Relaxed crystal structures

RbTlS3 (P21), relaxed in r2SCAN+rVV10:
{"group": "P2_1", "cell": {"a": 5.181, "b": 7.065, "c": 8.251, "beta": 97.24}, "sites": [["Rb", "2a", 0.2343, 0, 0.3881], ["Tl", "2a", 0.4837, 0.0648, 0.8915], ["S", "2a", 0.099, 0.8525, 0.7648], ["S", "2a", 0.2036, 0.5211, 0.3351], ["S", "2a", 0.3167, 0.3991, 0.8551]]}

PbPtS3 (Pnma), relaxed in r2SCAN+rVV10:
{"group": "Pnma", "cell": {"a": 8.021, "b": 3.696, "c": 13.965}, "sites": [["Pt", "4c", 0.1653, 0.25, 0.052], ["Pb", "4c", 0.4511, 0.25, 0.8254], ["S", "4c", 0.2936, 0.25, 0.2054], ["S", "4c", 0.1635, 0.25, 0.5037], ["S", "4c", 0.0129, 0.25, 0.9045]]}

SrPtS3 (Pnma), relaxed in r2SCAN:
{"group": "Pnma", "cell": {"a": 7.915, "b": 3.758, "c": 13.917}, "sites": [["Pt", "4c", 0.1673, 0.25, 0.0523], ["Sr", "4c", 0.4119, 0.25, 0.8243], ["S", "4c", 0.2999, 0.25, 0.2069], ["S", "4c", 0.1599, 0.25, 0.5031], ["S", "4c", 0.0105, 0.25, 0.905]]}

LaRhS3 (Pnma), relaxed in r2SCAN+rVV10:
{"group": "Pnma", "cell": {"a": 7.782, "b": 3.819, "c": 13.016}, "sites": [["Rh", "4c", 0.1695, 0.25, 0.0508], ["La", "4c", 0.3992, 0.25, 0.8291], ["S", "4c", 0.3169, 0.25, 0.2125], ["S", "4c", 0.1598, 0.25, 0.4992], ["S", "4c", 0.0027, 0.25, 0.9001]]}

LaIrS3 (Pnma), relaxed in r2SCAN:
{"group": "Pnma", "cell": {"a": 7.914, "b": 3.827, "c": 12.992}, "sites": [["Ir", "4c", 0.173, 0.25, 0.049], ["La", "4c", 0.3975, 0.25, 0.829], ["S", "4c", 0.3192, 0.25, 0.2116], ["S", "4c", 0.1587, 0.25, 0.4994], ["S", "4c", -0.0026, 0.25, 0.9025]]}

LaIrS3 (Pnma), relaxed in r2SCAN+rVV10:
{"group": "Pnma", "cell": {"a": 7.862, "b": 3.818, "c": 12.938}, "sites": [["Ir", "4c", 0.1732, 0.25, 0.0499], ["La", "4c", 0.3949, 0.25, 0.8289], ["S", "4c", 0.3214, 0.25, 0.2123], ["S", "4c", 0.1578, 0.25, 0.5], ["S", "4c", 0.9984, 0.25, 0.902]]}

YIrS3 (Pnma), relaxed in r2SCAN:
{"group": "Pnma", "cell": {"a": 7.974, "b": 3.737, "c": 12.289}, "sites": [["Ir", "4c", 0.1789, 0.25, 0.0423], ["Y", "4c", 0.4176, 0.25, 0.8266], ["S", "4c", 0.3144, 0.25, 0.2168], ["S", "4c", 0.1479, 0.25, 0.4935], ["S", "4c", -0.0153, 0.25, 0.8988]]}

YRhS3 (Pnma), relaxed in r2SCAN+rVV10:
{"group": "Pnma", "cell": {"a": 7.795, "b": 3.721, "c": 12.375}, "sites": [["Rh", "4c", 0.1755, 0.25, 0.0453], ["Y", "4c", 0.4148, 0.25, 0.8268], ["S", "4c", 0.3133, 0.25, 0.217], ["S", "4c", 0.1489, 0.25, 0.4937], ["S", "4c", 0.9913, 0.25, 0.8957]]}

RhIrS3 (P21/c), relaxed in r2SCAN+rVV10:
{"group": "P2_1/n", "cell": {"a": 6.003, "b": 6.145, "c": 8.484, "beta": 89.93}, "sites": [["Rh", "4e", 0.2515, 0.0298, 0.1074], ["Ir", "4e", 0.2507, 0.4672, 0.8925], ["S", "4e", 0.3922, 0.3909, 0.1502], ["S", "4e", 0.3892, 0.106, 0.8481], ["S", "4e", 0.9533, 0.2514, -0.0003]]}

BaPtS3 (Pnma), relaxed in r2SCAN:
{"group": "Pnma", "cell": {"a": 8.212, "b": 3.802, "c": 14.503}, "sites": [["Pt", "4c", 0.1606, 0.25, 0.0512], ["Ba", "4c", 0.4131, 0.25, 0.8273], ["S", "4c", 0.2891, 0.25, 0.1995], ["S", "4c", 0.175, 0.25, 0.5043], ["S", "4c", 0.011, 0.25, 0.9092]]}

AcRhS3 (Pnma), relaxed in r2SCAN+rVV10:
{"group": "Pnma", "cell": {"a": 7.941, "b": 3.876, "c": 13.327}, "sites": [["Rh", "4c", 0.1654, 0.25, 0.0511], ["Ac", "4c", 0.4022, 0.25, 0.8302], ["S", "4c", 0.311, 0.25, 0.21], ["S", "4c", 0.1684, 0.25, 0.5], ["S", "4c", 0.0043, 0.25, 0.9029]]}
